Relaxed point defects in AgInSe2 (I-42d)

Each is one defect in a periodic cell, named by the atoms that it adds and removes. Nearby atoms may have rearranged, and its site needn't be the most stable one. Unless it was free, the lattice is the bulk crystal's, which may come from another functional.

Ag in place of one In atom (Ag13In11Se24, charge -2), relaxed in r2SCAN:
48
Lattice="3.075 -9.2249 -5.937 3.075 9.2249 -5.937 9.2249 -3.075 5.937" pbc="T T T"
Ag 6.126 0.017 -11.805
Ag 6.221 -3.082 -8.892
In 9.194 -0.093 -8.905
Ag 6.086 3.069 -8.897
Se 4.608 -4.647 -7.429
Se 7.672 -1.482 -7.449
Se 4.619 1.502 -7.431
Ag 9.146 -3.05 -6
Ag 3.12 3.034 -5.976
In 6.164 -6.147 -5.946
Ag 3.106 -3.038 -5.898
Ag 6.141 -0.001 -5.913
In 12.241 0.005 -5.947
Ag 9.226 3.03 -5.856
In 6.165 6.099 -5.935
Se 10.757 -1.552 -4.491
Se 4.676 -7.67 -4.445
Se 7.629 -4.603 -4.446
Se 13.781 -4.619 -4.407
Se 4.63 -1.537 -4.43
Se 7.678 1.509 -4.435
Se 4.68 4.571 -4.448
Ag 9.219 -6.132 -2.958
In 6.054 -3.059 -2.999
Ag 9.236 0.024 -2.964
In 6.253 3.028 -3.008
In 12.306 3.064 -2.957
Ag 9.208 6.146 -2.965
In 12.326 -2.973 -2.947
Ag 3.064 -0.066 -2.949
Se 10.752 -10.712 -1.479
Se 7.668 -7.737 -1.528
Se 4.623 -4.629 -1.468
Se 10.78 -4.557 -1.506
Se 7.695 -1.616 -1.509
Se 4.607 1.601 -1.519
Se 10.774 1.587 -1.452
Se 7.684 4.587 -1.454
Se 1.507 -1.598 -1.426
Ag 6.179 0.024 -0.061
In 9.241 -3.078 -0.017
In 9.239 3.108 0.002
Se 10.692 -7.676 1.443
Se 4.608 -1.539 1.422
Se 7.751 -4.605 1.492
Se 10.727 -1.54 1.494
Se 7.734 1.545 1.477
In 9.23 0 2.966

Ag in place of one In atom (Ag13In11Se24, charge -1, atomic moments summing to 0.8 μB), relaxed in r2SCAN:
48
Lattice="3.075 -9.2249 -5.937 3.075 9.2249 -5.937 9.2249 -3.075 5.937" pbc="T T T"
Ag 6.13 0.021 -11.815
Ag 6.219 -3.1 -8.911
In 9.205 -0.061 -8.916
Ag 6.081 3.072 -8.905
Se 7.645 -1.469 -7.467
Se 4.611 -4.64 -7.425
Se 4.644 1.478 -7.431
Ag 9.141 -3.03 -6.005
In 12.259 -0.002 -5.951
Ag 3.124 3.029 -5.983
In 6.165 -6.143 -5.945
Ag 3.102 -3.045 -5.898
Ag 6.151 -0.004 -5.905
Ag 9.222 3.039 -5.874
In 6.168 6.113 -5.936
Se 7.632 -4.584 -4.451
Se 10.763 -1.547 -4.476
Se 4.684 4.563 -4.453
Se 4.668 -7.662 -4.446
Se 13.792 -4.623 -4.418
Se 4.629 -1.536 -4.438
Se 7.67 1.532 -4.439
Ag 9.209 -6.129 -2.968
In 6.066 -3.05 -2.986
In 12.315 -3.017 -2.95
Ag 3.066 -0.07 -2.952
Ag 9.219 0.03 -2.976
In 6.235 3.03 -2.972
In 12.311 3.068 -2.953
Ag 9.217 6.14 -2.974
Se 10.757 -10.718 -1.486
Se 7.673 -7.731 -1.516
Se 4.62 -4.623 -1.472
Se 10.771 -4.57 -1.497
Se 7.701 -1.608 -1.504
Se 4.601 1.587 -1.508
Se 10.769 1.57 -1.461
Se 1.51 -1.593 -1.427
Se 7.684 4.602 -1.449
Ag 6.176 0.013 -0.054
In 9.241 -3.077 -0.005
In 9.229 3.096 0.015
Se 4.602 -1.539 1.442
Se 10.7 -7.684 1.457
Se 7.75 -4.616 1.489
Se 10.738 -1.539 1.493
Se 7.725 1.54 1.481
In 9.232 0.002 2.97

In in place of one Se atom (Ag12In13Se23, charge +1), relaxed in r2SCAN:
48
Lattice="3.075 -9.2249 -5.937 3.075 9.2249 -5.937 9.2249 -3.075 5.937" pbc="T T T"
In 6.367 1.089 -9.924
Ag 6.226 -3.192 -8.582
Ag 5.672 3.465 -8.52
Se 7.739 -1.116 -7.796
Se 4.486 1.42 -7.375
Se 4.814 -4.96 -7.167
Ag 9.039 -2.842 -6.224
Ag 3.298 -3.152 -6.029
In 6.238 -0.006 -5.965
Ag 3.063 3.167 -5.892
In 6.173 6.142 -5.899
In 6.353 -6.537 -5.563
Se 7.746 -4.517 -4.555
Se 10.749 -1.574 -4.544
Se 4.733 -1.543 -4.493
Se 7.672 1.561 -4.468
Se 4.652 4.635 -4.399
Se 13.719 -4.824 -4.28
In 6.409 -8.742 -3.449
Ag 9.218 -6.052 -2.999
In 6.214 -3.095 -3
In 12.14 -3.142 -2.999
Ag 3.168 0.001 -2.993
Ag 9.223 -0.019 -2.998
In 6.142 3.044 -2.949
Ag 9.197 6.123 -2.846
Se 10.787 -10.708 -1.458
Se 7.742 -7.641 -1.478
Se 4.639 -4.589 -1.492
Se 1.584 -1.571 -1.494
Se 7.754 -1.623 -1.497
Se 4.726 1.459 -1.459
Se 10.742 1.576 -1.508
Se 10.803 -4.653 -1.396
Se 7.628 4.563 -1.42
Ag 11.871 5.681 -0.279
In 9.198 -9.216 -0.017
Ag 6.197 -6.125 0.045
In 9.262 -3.093 0.023
In 9.135 2.983 0.008
Ag 6.276 -0.077 0.058
Se 10.703 -7.592 1.403
Se 7.709 -4.554 1.527
Se 4.629 -1.578 1.496
Se 10.786 -1.559 1.486
Se 7.758 1.473 1.61
In 9.196 -6.119 2.968
In 9.37 -0.022 3.04

In in place of one Se atom (Ag12In13Se23, charge +3), relaxed in r2SCAN:
48
Lattice="3.075 -9.2249 -5.937 3.075 9.2249 -5.937 9.2249 -3.075 5.937" pbc="T T T"
In 6.695 0.836 -9.678
Ag 6.158 -3.308 -8.856
In 9.489 -0.382 -8.586
Ag 5.755 3.406 -8.543
Se 4.659 1.301 -7.482
Se 7.616 -1.642 -7.356
Se 4.427 -4.594 -7.341
In 6.566 -5.565 -6.423
Ag 3.158 3.07 -6.041
Ag 9.269 -3.197 -5.869
Ag 3.036 -2.861 -5.863
In 12.345 0.007 -5.88
In 6.116 6.133 -5.933
In 6.189 -0.057 -5.792
Se 10.799 -1.542 -4.477
Se 7.772 1.5 -4.494
Se 4.684 4.539 -4.473
Se 13.782 -4.725 -4.353
Se 7.654 -4.627 -4.331
Se 4.597 -1.468 -4.342
Ag 9.265 -6.262 -2.979
In 12.147 -3.178 -3.004
In 6.292 3.044 -3.049
In 6.098 -3.037 -2.935
Ag 9.24 -0.057 -2.918
Ag 3.01 0.126 -2.903
Se 10.792 -10.648 -1.508
Se 7.706 -7.758 -1.465
Se 10.649 -4.602 -1.482
Se 1.548 -1.535 -1.464
Se 7.641 -1.546 -1.474
Se 4.655 1.649 -1.527
Se 10.816 1.553 -1.54
Se 7.734 4.588 -1.513
Se 4.626 -4.593 -1.443
Ag 11.921 5.882 -0.245
In 9.247 3.015 -0.084
Ag 6.23 -6.137 0
In 9.176 -3.037 -0.004
Ag 6.176 0.074 -0.018
Se 4.601 -1.519 1.408
Se 10.788 -1.522 1.385
Se 10.748 -7.609 1.454
Se 7.702 -4.566 1.496
Se 7.766 1.537 1.455
In 9.297 -0.022 2.864
In 9.216 -6.09 2.953
Ag 6.168 -3 2.973

In in place of one Se atom (Ag12In13Se23, charge -1), relaxed in r2SCAN:
48
Lattice="3.075 -9.2249 -5.937 3.075 9.2249 -5.937 9.2249 -3.075 5.937" pbc="T T T"
Ag 6.377 -2.953 -8.926
Ag 5.706 3.292 -8.555
Se 4.707 -4.523 -7.6
Se 7.864 -1.616 -7.261
Se 4.627 1.327 -7.287
Ag 3.229 -3.067 -6.016
In 6.285 -0.154 -5.869
Ag 3.122 3.069 -5.948
In 5.891 -6.208 -5.824
Ag 9.411 -3.195 -5.798
Se 13.787 -4.712 -4.469
Se 7.665 -4.65 -4.487
Se 7.696 1.545 -4.474
Se 4.71 4.616 -4.509
In 3.889 -7.706 -4.442
Se 4.669 -1.551 -4.376
Se 10.91 -1.522 -4.411
In 5.948 -9.045 -3.003
In 6.231 -3.135 -3.001
In 12.345 -3.135 -2.978
Ag 9.228 -0.01 -2.973
In 6.154 3.046 -2.981
Ag 9.187 -6.159 -2.946
Ag 3.17 0.102 -2.912
Se 10.742 -10.636 -1.652
Se 7.763 -7.791 -1.457
Se 4.652 -4.635 -1.511
Se 10.781 -4.594 -1.486
Se 7.694 -1.582 -1.484
Se 1.587 -1.522 -1.477
Se 10.826 1.571 -1.528
Se 7.755 4.542 -1.533
Se 4.617 1.696 -1.433
Ag 11.946 5.951 -0.312
Ag 6.074 -0.027 -0.055
In 9.318 -9.207 0.017
Ag 6.268 -6.189 -0.023
In 3.166 -3.065 -0.007
In 9.273 -3.05 -0.024
In 9.207 2.994 -0.038
Se 7.671 1.519 1.427
Se 10.775 -7.559 1.469
Se 7.742 -4.557 1.468
Se 4.516 -1.482 1.488
Se 10.758 -1.521 1.475
Ag 6.079 -3.036 2.891
In 9.289 0.115 2.905
In 9.24 -6.063 2.965

In in place of one Se atom (Ag12In13Se23, charge -3), relaxed in r2SCAN:
48
Lattice="3.075 -9.2249 -5.937 3.075 9.2249 -5.937 9.2249 -3.075 5.937" pbc="T T T"
Ag 6.33 -2.924 -8.849
Ag 5.641 3.151 -8.588
Se 4.705 -4.588 -7.594
Se 7.862 -1.568 -7.248
Se 4.447 1.35 -7.097
Ag 3.188 -3.175 -5.99
In 5.89 -6.426 -5.925
In 6.254 -0.116 -5.871
Ag 3.048 3.21 -5.772
Ag 9.29 -3.198 -5.723
Se 7.591 -4.767 -4.525
Se 7.719 1.542 -4.457
In 3.905 -7.63 -4.355
Se 13.79 -4.657 -4.407
Se 4.671 -1.602 -4.41
Se 10.868 -1.543 -4.383
Se 4.734 4.679 -4.422
In 5.943 -9.132 -3.17
In 6.172 -3.237 -3.02
Ag 3.171 0.052 -2.954
In 6.223 3.089 -2.973
Ag 9.171 -6.183 -2.943
In 12.311 -3.112 -2.899
Ag 9.278 0.028 -2.925
Ag 9.282 6.159 -2.88
Se 7.682 -1.638 -1.564
Se 10.8 -10.639 -1.525
Se 7.652 -7.808 -1.52
Se 4.568 -4.705 -1.549
Se 10.753 -4.646 -1.456
Se 4.714 1.623 -1.512
Se 10.814 1.623 -1.464
Se 1.596 -1.496 -1.444
Se 7.741 4.583 -1.444
Ag 12.048 5.967 -0.203
Ag 6.228 -6.167 -0.063
Ag 6.069 -0.139 -0.061
In 9.22 -9.178 -0.002
In 3.202 -3.058 -0.014
In 9.223 -3.08 -0.036
In 9.196 3.015 0.048
Se 7.68 -4.558 1.447
Se 7.632 1.477 1.449
Se 10.688 -7.583 1.478
Se 10.701 -1.559 1.492
Se 4.618 -1.597 1.566
In 9.249 0.083 2.924
In 9.241 -6.025 2.966

In in place of one Se atom (Ag12In13Se23, charge +2, atomic moments summing to 0.6 μB), relaxed in r2SCAN:
48
Lattice="3.075 -9.2249 -5.937 3.075 9.2249 -5.937 9.2249 -3.075 5.937" pbc="T T T"
In 6.668 1.25 -9.959
In 9.125 -0.006 -8.831
Ag 6.173 -3.317 -8.7
Ag 5.692 3.474 -8.474
Se 4.711 1.281 -7.446
Se 4.37 -4.649 -7.3
Se 7.741 -1.702 -7.31
In 6.62 -5.479 -6.492
Ag 3.24 3.076 -6.058
In 12.308 -0.028 -5.931
In 6.147 6.181 -5.87
Ag 9.318 -3.27 -5.83
Ag 3.025 -2.853 -5.824
In 6.259 -0.165 -5.843
Se 10.845 -1.592 -4.454
Se 7.782 1.472 -4.524
Se 4.689 4.559 -4.431
Se 13.829 -4.807 -4.343
Se 7.64 -4.671 -4.307
Se 4.616 -1.467 -4.321
In 6.303 2.999 -3.07
In 12.251 -3.198 -3
Ag 9.259 -0.069 -2.953
Ag 9.152 6.206 -2.983
Ag 9.275 -6.292 -2.933
In 6.098 -3.062 -2.919
Ag 2.991 0.138 -2.91
Se 10.764 -10.704 -1.543
Se 7.703 -7.78 -1.471
Se 10.685 -4.599 -1.498
Se 7.654 -1.551 -1.481
Se 1.553 -1.544 -1.462
Se 10.833 1.528 -1.537
Se 4.656 1.653 -1.518
Se 7.75 4.519 -1.505
Se 4.623 -4.591 -1.391
Ag 11.921 5.856 -0.225
Ag 6.285 -6.149 0.005
In 9.203 -3.045 -0.02
Ag 6.122 -0.004 0.011
In 9.261 2.97 -0.05
Se 10.709 -7.624 1.448
Se 10.8 -1.5 1.361
Se 7.734 1.498 1.447
Se 7.712 -4.536 1.508
Se 4.528 -1.462 1.505
In 9.264 -0.057 2.858
In 9.207 -6.086 2.957

In in place of one Ag atom (Ag11In13Se24, charge +2), loosely relaxed in r2SCAN:
48
Lattice="3.075 -9.2249 -5.937 3.075 9.2249 -5.937 9.2249 -3.075 5.937" pbc="T T T"
Ag 6.184 -3.088 -8.89
In 9.238 -0.089 -8.853
Ag 6.114 3.1 -8.908
Se 4.587 -4.622 -7.43
Se 7.663 -1.52 -7.388
Se 4.64 1.511 -7.424
In 6.18 -6.108 -6.024
Ag 9.179 -3.121 -5.895
Ag 3.074 -3.039 -5.928
In 6.14 0.006 -5.907
In 12.254 0.029 -5.879
Ag 3.099 3.053 -5.927
In 6.198 6.108 -5.873
Se 4.629 -7.712 -4.476
Se 13.821 -4.586 -4.478
Se 10.77 -1.551 -4.466
Se 7.665 1.545 -4.464
Se 4.641 4.608 -4.45
Se 7.606 -4.651 -4.425
Se 4.623 -1.524 -4.441
Ag 9.217 -6.143 -2.955
In 6.136 -3.054 -2.976
Ag 3.078 0.022 -2.95
Ag 9.205 -0.002 -2.963
In 6.16 3.061 -2.984
In 12.212 3.06 -3.024
Ag 9.202 6.117 -2.969
In 12.274 -3 -2.93
Se 10.795 -10.741 -1.477
Se 7.689 -7.743 -1.508
Se 4.588 -4.566 -1.509
Se 10.778 -4.579 -1.518
Se 1.504 -1.561 -1.464
Se 7.676 -1.57 -1.492
Se 10.78 1.545 -1.487
Se 4.626 1.565 -1.485
Se 7.664 4.586 -1.476
In 9.197 3.037 -0.083
Ag 6.142 -6.147 -0.023
In 9.223 -3.079 -0.05
In 0.001 0 0
Ag 6.197 0.032 0.007
Se 7.703 -4.59 1.449
Se 10.722 -7.656 1.476
Se 10.745 -1.575 1.454
Se 4.607 -1.517 1.477
Se 7.75 1.561 1.506
In 9.315 0.015 2.891

In in place of one Ag atom (Ag11In13Se24, charge +1, atomic moments summing to 0.7 μB), relaxed in r2SCAN:
48
Lattice="3.075 -9.2249 -5.937 3.075 9.2249 -5.937 9.2249 -3.075 5.937" pbc="T T T"
Ag 6.187 -3.086 -8.894
In 9.241 -0.063 -8.857
Ag 6.113 3.088 -8.916
Se 4.6 -4.63 -7.434
Se 7.675 -1.516 -7.392
Se 4.632 1.505 -7.42
In 6.178 -6.105 -5.992
Ag 3.084 -3.051 -5.934
Ag 9.205 -3.105 -5.908
In 6.143 -0.001 -5.915
In 12.249 0.036 -5.909
Ag 3.098 3.062 -5.929
In 6.209 6.096 -5.904
Se 10.781 -1.538 -4.454
Se 7.657 1.544 -4.461
Se 4.649 4.611 -4.454
Se 4.671 -7.685 -4.447
Se 7.633 -4.622 -4.431
Se 13.764 -4.635 -4.427
Se 4.63 -1.525 -4.44
Ag 9.219 -6.141 -2.959
In 6.141 -3.061 -2.975
Ag 3.079 0.031 -2.951
Ag 9.21 0.007 -2.962
In 12.246 3.049 -3.024
In 6.152 3.063 -2.979
Ag 9.209 6.132 -2.963
In 12.267 -3.023 -2.925
Se 10.752 -10.673 -1.515
Se 7.674 -7.716 -1.499
Se 4.613 -4.591 -1.518
Se 10.765 -4.58 -1.491
Se 1.562 -1.621 -1.504
Se 7.677 -1.57 -1.489
Se 4.622 1.571 -1.478
Se 10.778 1.557 -1.484
Se 7.667 4.586 -1.49
In 9.182 3.038 -0.063
Ag 6.143 -6.144 -0.013
In 9.212 -3.082 -0.032
Ag 6.175 0.011 0.01
In 12.287 6.138 -0.019
Se 10.728 -7.677 1.461
Se 7.706 -4.595 1.47
Se 10.737 -1.563 1.454
Se 4.586 -1.532 1.483
Se 7.718 1.552 1.492
In 9.285 0.027 2.891

One Ag vacancy (Ag31In32Se64, charge -1), relaxed in r2SCAN:
127
Lattice="0 -12.2999 -11.874 -12.2999 0 -11.874 12.2999 0 -11.874" pbc="T T T"
Se -1.526 -10.81 -31.2
Ag -3.057 -9.246 -29.719
Se -4.653 -10.758 -28.203
Se 1.5 -10.768 -28.207
Se -1.486 -7.698 -28.202
In -6.168 -9.249 -26.696
In 0.01 -9.235 -26.713
Se -7.726 -10.739 -25.237
Se -1.541 -10.726 -25.229
Se 4.622 -10.723 -25.228
Se -4.612 -7.739 -25.23
Se 1.537 -7.727 -25.224
Se -1.549 -4.566 -25.235
Ag -6.142 -6.154 -23.751
Ag 0.004 -6.117 -23.757
In -9.269 -9.265 -23.712
In -3.072 -9.226 -23.736
In 3.083 -9.226 -23.749
In -3.025 -3.038 -23.709
Se -10.775 -10.921 -22.426
Se -1.518 -1.382 -22.424
Se -4.574 -10.774 -22.263
Se 1.581 -10.763 -22.258
Se 7.742 -10.755 -22.254
Se -7.739 -7.698 -22.269
Se -1.577 -7.68 -22.259
Se 4.57 -7.679 -22.26
Se -4.556 -4.604 -22.266
Se 1.566 -4.578 -22.255
Ag -12.195 -9.347 -20.909
Ag -0.098 -2.961 -20.906
In -9.253 -12.265 -20.828
In -3.066 -12.297 -20.771
Ag -6.155 -9.225 -20.794
Ag 0.001 -9.221 -20.785
Ag 6.152 -9.233 -20.794
In -9.225 -6.168 -20.772
In -3.071 -6.136 -20.771
In 3.058 -6.13 -20.791
In -3.042 -0.04 -20.827
Se -7.692 -10.806 -19.302
Se -1.527 -10.807 -19.28
Se 4.613 -10.811 -19.286
Se -10.79 -7.668 -19.321
Se 7.691 -7.65 -19.294
Se -4.608 -7.645 -19.291
Se 1.539 -7.642 -19.287
Se -7.689 -4.66 -19.29
Se 4.614 -4.652 -19.293
Se -1.506 -4.636 -19.319
Se -4.603 -1.499 -19.303
Se 1.531 -1.494 -19.328
In -6.149 -12.293 -17.808
Ag -9.232 -9.219 -17.843
Ag -3.083 -9.238 -17.808
Ag 3.055 -9.24 -17.808
In -6.147 -6.151 -17.805
In -0.011 -6.156 -17.799
In 6.152 -6.152 -17.805
In -12.28 -6.147 -17.799
Ag -9.21 -3.065 -17.81
Ag -3.06 -3.085 -17.842
Ag 3.064 -3.055 -17.846
In -6.143 -0.014 -17.808
In 0.003 -0.002 -17.84
Se -4.63 -10.79 -16.293
Se 1.497 -10.765 -16.289
Se -7.639 -7.698 -16.324
Se -1.496 -7.706 -16.306
Se 4.653 -7.697 -16.321
Se -10.799 -4.596 -16.307
Se -4.657 -4.602 -16.325
Se 1.493 -4.605 -16.328
Se 7.651 -4.607 -16.32
Se -7.666 -1.514 -16.293
Se -1.495 -1.536 -16.332
Se 4.657 -1.546 -16.327
Ag -9.217 -6.151 -14.854
Ag -3.08 -6.155 -14.857
Ag 3.074 -6.15 -14.856
Ag 9.234 -6.155 -14.856
Ag -3.082 -0.005 -14.861
Ag 3.086 -0.001 -14.859
In -0.034 -9.261 -14.78
In -6.128 -9.228 -14.839
In -6.168 -3.076 -14.839
In -0.005 -3.071 -14.84
In 6.171 -3.058 -14.82
In -12.261 -3.041 -14.781
Ag -2.95 -12.197 -14.74
Ag -9.347 -0.111 -14.742
Se 1.554 -7.737 -13.362
Se -1.533 -4.578 -13.353
Se 4.618 -4.569 -13.353
Se -4.618 -1.581 -13.356
Se 1.546 -1.581 -13.355
Se 7.729 -1.566 -13.361
Se -4.59 -7.749 -13.346
Se -7.706 -4.554 -13.345
Se -1.369 -10.796 -13.185
Se -10.928 -1.506 -13.182
In -3.025 -9.281 -11.908
Ag -6.144 -6.151 -11.896
Ag 0 -6.189 -11.885
In -3.075 -3.075 -11.878
In 3.079 -3.08 -11.861
In -9.27 -3.021 -11.906
Ag -6.184 0 -11.891
Ag 0.007 -0.001 -11.888
Ag 6.192 -0.002 -11.888
Se -1.56 -7.726 -10.382
Se -4.562 -4.622 -10.388
Se 1.58 -4.626 -10.386
Se -7.734 -1.547 -10.383
Se -1.574 -1.539 -10.388
Se 4.578 -1.53 -10.388
In -3.052 -6.173 -8.918
Ag -6.147 -3.073 -8.923
Ag 0.004 -3.085 -8.913
Ag 6.158 -3.082 -8.918
In 3.07 -0.009 -8.895
Se -1.534 -4.661 -7.413
Se -4.608 -1.495 -7.415
Se 1.53 -1.498 -7.407
Ag -3.05 -3.064 -5.931
In 0.003 -0.001 -5.895
Se -1.493 -1.537 -4.415
